Relaxed structures: RbSnCl2I

Films of RbSnCl2I were cut with (001) or (110) faces. Each has the bulk's composition, and bare surfaces. Indices refer to the conventional cell of the ordered crystal (P21/m). The in-plane lattice was held at the bulk's, and all atoms relaxed.

RbSnCl2I (P21/m), relaxed in r2SCAN:
{"group": "P2_1/m", "cell": {"a": 6.339, "b": 7.16, "c": 8.364, "beta": 103.08}, "sites": [["Cl", "4f", 0.2948, 0.003, 0.6691], ["I", "2e", 0.1636, 0.25, 0.1252], ["Rb", "2e", 0.1836, 0.75, 0.3247], ["Sn", "2e", 0.3635, 0.75, 0.8786]]}

RbSnCl2I (P21/m), relaxed in PBEsol:
{"group": "P2_1/m", "cell": {"a": 6.21, "b": 7.001, "c": 8.335, "beta": 101.86}, "sites": [["Cl", "4f", 0.2905, 0.0056, 0.6706], ["I", "2e", 0.1656, 0.25, 0.1093], ["Rb", "2e", 0.1907, 0.75, 0.3312], ["Sn", "2e", 0.3408, 0.75, 0.8829]]}

RbSnCl2I (P21/m), relaxed in r2SCAN+D3(BJ)-ATM:
{"group": "P2_1/m", "cell": {"a": 6.292, "b": 7.093, "c": 8.198, "beta": 103.01}, "sites": [["Cl", "4f", 0.2956, 0.0054, 0.67], ["I", "2e", 0.1618, 0.25, 0.1278], ["Rb", "2e", 0.1852, 0.75, 0.3244], ["Sn", "2e", 0.3636, 0.75, 0.8832]]}

RbSnCl2I (P21/m), relaxed in HSE06:
{"group": "P2_1/m", "cell": {"a": 6.359, "b": 7.243, "c": 8.704, "beta": 102.99}, "sites": [["Cl", "4f", 0.2944, 0.501, 0.6644], ["I", "2e", 0.1659, 0.25, 0.1189], ["Rb", "2e", 0.1807, 0.75, 0.3264], ["Sn", "2e", 0.3581, 0.75, 0.8661]]}

The (001) surface of RbSnCl2I (P21/m), 8.2 Å film, relaxed in r2SCAN (doubtful: the cell's symmetry or starting geometry may have kept it from a lower structure):
10
Lattice="7.16 0 0 0 6.3379 0 0 0 19.3705" pbc="T T F"
Sn 1.79 3.872 6.558
I 1.79 0.707 6.71
Rb 5.37 0.706 8.331
Cl 3.613 3.874 8.259
Cl 7.127 3.874 8.259
Rb 1.79 3.879 11.04
Cl 0.033 0.71 11.111
Cl 3.547 0.71 11.111
I 5.37 3.877 12.66
Sn 5.37 0.713 12.813

The (001) surface of RbSnCl2I (P21/m), 8.2 Å film, relaxed in PBEsol:
10
Lattice="7.0016 0 0 0 6.2102 0 0 0 19.3705" pbc="T T F"
Sn 1.75 3.797 6.543
I 1.75 0.692 6.669
Cl 3.56 3.797 8.259
Cl 6.943 3.797 8.259
Rb 5.251 0.692 8.367
Rb 1.75 3.8 11.003
Cl 0.059 0.695 11.112
Cl 3.442 0.695 11.112
I 5.251 3.8 12.702
Sn 5.251 0.696 12.827

The (001) surface of RbSnCl2I (P21/m), 8.2 Å film, relaxed in r2SCAN+D3(BJ)-ATM (doubtful: the cell's symmetry or starting geometry may have kept it from a lower structure):
10
Lattice="7.0935 0 0 0 6.2944 0 0 0 19.3705" pbc="T T F"
Sn 1.773 3.844 6.58
I 1.773 0.706 6.765
Rb 5.32 0.703 8.331
Cl 3.593 3.85 8.283
Cl 7.047 3.85 8.283
Rb 1.773 3.851 11.04
Cl 0.046 0.703 11.087
Cl 3.501 0.703 11.087
I 5.32 3.847 12.606
Sn 5.32 0.709 12.79

The (001) surface of RbSnCl2I (P21/m), 8.2 Å film, relaxed in HSE06:
10
Lattice="7.2467 0 0 0 6.3611 0 0 0 19.3705" pbc="T T F"
I 1.812 0.823 6.533
Sn 1.812 3.793 6.496
Cl 3.631 3.897 8.209
Cl 7.239 3.897 8.209
Rb 5.435 0.722 8.344
Rb 1.812 3.88 11.027
Cl 0.008 0.704 11.162
Cl 3.615 0.704 11.162
I 5.435 3.779 12.838
Sn 5.435 0.809 12.874

The (110) surface of RbSnCl2I (P21/m), 9.2 Å film, relaxed in r2SCAN:
20
Lattice="8.3743 -0.0623 0 -1.3558 9.4657 0 0 0 21.4027" pbc="T T F"
I 6.231 7.444 6.647
Cl 2.101 5.922 6.92
Cl 5.413 1.235 7.561
Sn 0.216 4.463 7.578
Rb 1.289 8.959 8.206
Cl 1.752 2.815 8.765
Sn 5.686 9.307 8.828
Rb 4.5 4.763 8.954
Cl 3.884 7.889 9.898
I -0.227 5.881 10.086
I 5.969 2.201 11.316
Cl 1.858 0.193 11.504
Rb 1.242 3.319 12.449
Cl 3.99 5.266 12.637
Sn 7.074 8.178 12.575
Rb 3.097 8.588 13.197
Sn 5.526 3.618 13.825
Cl 0.329 6.846 13.842
Cl 3.641 2.159 14.482
I 7.885 0.575 14.755

The (110) surface of RbSnCl2I (P21/m), 9.2 Å film, relaxed in PBEsol:
20
Lattice="8.3343 0.0013 0 -1.2789 9.2712 0 0 0 21.4027" pbc="T T F"
Cl 2.008 5.883 6.76
I 6.412 7.326 6.912
Sn 0.093 4.504 7.538
Cl 5.483 1.259 7.648
Rb 1.423 8.812 8.197
Cl 1.666 2.678 8.414
Rb 4.323 4.634 8.696
Sn 5.728 9.187 9.101
Cl 3.891 7.676 9.966
I 0.089 5.696 10.188
I 5.685 2.27 11.214
Cl 1.884 0.29 11.437
Sn 7.102 8.052 12.302
Rb 1.452 3.332 12.707
Cl 4.109 5.288 12.989
Rb 3.073 8.426 13.206
Cl 0.292 6.708 13.755
Sn 5.682 3.462 13.864
I 7.698 0.642 14.49
Cl 3.767 2.084 14.642

The (110) surface of RbSnCl2I (P21/m), 9.2 Å film, relaxed in r2SCAN+D3(BJ)-ATM:
20
Lattice="8.1936 -0.0733 0 -1.3395 9.3886 0 0 0 21.4027" pbc="T T F"
I 6.065 7.367 6.653
Cl 2.035 5.842 6.895
Cl 5.344 1.268 7.616
Sn 0.125 4.426 7.567
Rb 1.25 8.889 8.161
Cl 1.638 2.752 8.762
Sn 5.583 9.197 8.884
Rb 4.369 4.687 8.978
Cl 3.749 7.801 9.917
I -0.243 5.853 10.084
I 5.85 2.153 11.319
Cl 1.858 0.206 11.486
Rb 1.238 3.319 12.424
Sn 6.878 8.125 12.519
Cl 3.969 5.254 12.641
Rb 3.018 8.505 13.242
Sn 5.481 3.58 13.835
Cl 0.263 6.738 13.787
Cl 3.572 2.164 14.507
I 7.736 0.566 14.749

The (110) surface of RbSnCl2I (P21/m), 9.2 Å film, relaxed in HSE06:
20
Lattice="8.7119 -0.0378 0 -1.3822 9.5431 0 0 0 21.4027" pbc="T T F"
I 6.535 7.556 6.719
Cl 2.2 6.044 6.902
Cl 5.572 1.184 7.504
Sn 0.349 4.531 7.531
Rb 1.397 9.037 8.243
Cl 1.92 2.881 8.634
Sn 5.851 9.443 8.825
Rb 4.681 4.843 8.863
Cl 4.089 7.969 9.895
I -0.141 5.847 10.075
I 6.138 2.321 11.328
Cl 1.909 0.199 11.508
Rb 1.316 3.325 12.54
Sn 7.476 8.231 12.577
Cl 4.078 5.287 12.768
Rb 3.218 8.674 13.159
Sn 5.649 3.637 13.871
Cl 0.426 6.984 13.899
Cl 3.798 2.124 14.501
I 8.174 0.575 14.683
